Relaxed surfaces of TaC2Ti2Ga2 (P-3m1)

Miller indices refer to the conventional cell with roughly a = 3.1 Å, c = 11.7 Å. A slab's termination, or an adsorbate's site, needn't be the most stable one. Unless it was free, the lattice is the bulk crystal's, which may come from another functional.

A (0001) slab with CO added as an adsorbate (7 C, 6 Ga, 1 O, 3 Ta and 6 Ti atoms), relaxed in RPBE with the first 12 atoms held:
23
Lattice="0 5.4356 0 -4.7074 2.7178 0 0 0 24.1453" pbc="T T F"
Ga 0 0 6.214
Ga -1.569 2.718 6.214
Ga -3.138 5.436 6.214
Ti -3.138 1.812 8.39
Ti 0 1.812 8.39
Ti -1.569 4.53 8.39
C -1.569 0.906 9.488
C -3.138 3.624 9.488
C 0 3.624 9.488
Ta 0 0 10.823
Ta -1.569 2.718 10.823
Ta -3.138 5.436 10.823
C -3.145 1.815 12.155
C -4.704 4.528 12.173
C -1.566 4.527 12.173
Ti -1.579 0.912 13.23
Ti -3.13 3.617 13.265
Ti -4.699 6.339 13.267
Ga -0.066 0.049 15.322
Ga -1.6 2.686 15.507
Ga -3.144 5.474 15.506
C -2.463 6.841 17.101
O -2.415 6.811 18.28

A (0001) slab with CO added as an adsorbate (7 C, 6 Ga, 1 O, 3 Ta and 6 Ti atoms), relaxed in RPBE with the first 12 atoms held:
23
Lattice="0 5.4356 0 -4.7074 2.7178 0 0 0 24.1453" pbc="T T F"
Ga 0 0 6.214
Ga -1.569 2.718 6.214
Ga -3.138 5.436 6.214
Ti -3.138 1.812 8.39
Ti 0 1.812 8.39
Ti -1.569 4.53 8.39
C -1.569 0.906 9.488
C -3.138 3.624 9.488
C 0 3.624 9.488
Ta 0 0 10.823
Ta -1.569 2.718 10.823
Ta -3.138 5.436 10.823
C -3.138 1.812 12.148
C 0 1.812 12.172
C -1.569 4.53 12.172
Ti -1.576 0.91 13.251
Ti -3.138 3.615 13.251
Ti -4.7 6.346 13.251
Ga -4.684 2.704 15.457
Ga -1.593 2.704 15.457
Ga -3.138 5.463 15.457
C -3.138 1.812 17.047
O -3.138 1.812 18.227

A (0001) slab with CO added as an adsorbate (7 C, 6 Ga, 1 O, 3 Ta and 6 Ti atoms), relaxed in RPBE with the first 12 atoms held:
23
Lattice="0 5.4356 0 -4.7074 2.7178 0 0 0 24.1453" pbc="T T F"
Ga 0 0 6.214
Ga -1.569 2.718 6.214
Ga -3.138 5.436 6.214
Ti -3.138 1.812 8.39
Ti 0 1.812 8.39
Ti -1.569 4.53 8.39
C -1.569 0.906 9.488
C -3.138 3.624 9.488
C 0 3.624 9.488
Ta 0 0 10.823
Ta -1.569 2.718 10.823
Ta -3.138 5.436 10.823
C -3.137 1.811 12.159
C 0 1.813 12.159
C -1.57 4.529 12.159
Ti -1.572 0.908 13.249
Ti -3.135 3.625 13.249
Ti 0 3.62 13.25
Ga -4.704 2.721 15.361
Ga -1.568 2.723 15.419
Ga -3.135 5.436 15.419
C -0.025 5.425 17.4
O -0.034 5.42 18.553

A (0001) slab (6 C, 6 Ga, 3 Ta and 6 Ti atoms), relaxed in RPBE with the first 12 atoms held:
21
Lattice="0 5.4356 0 -4.7074 2.7178 0 0 0 24.1453" pbc="T T F"
Ga 0 0 6.214
Ga -1.569 2.718 6.214
Ga -3.138 5.436 6.214
Ti -3.138 1.812 8.39
Ti 0 1.812 8.39
Ti -1.569 4.53 8.39
C -1.569 0.906 9.488
C -3.138 3.624 9.488
C 0 3.624 9.488
Ta 0 0 10.823
Ta -1.569 2.718 10.823
Ta -3.138 5.436 10.823
C -3.138 1.812 12.156
C 0 1.812 12.156
C -1.569 4.53 12.156
Ti -1.569 0.906 13.249
Ti -3.138 3.624 13.249
Ti 0 3.623 13.249
Ga 0 0.001 15.432
Ga -1.569 2.719 15.433
Ga -3.139 5.436 15.433
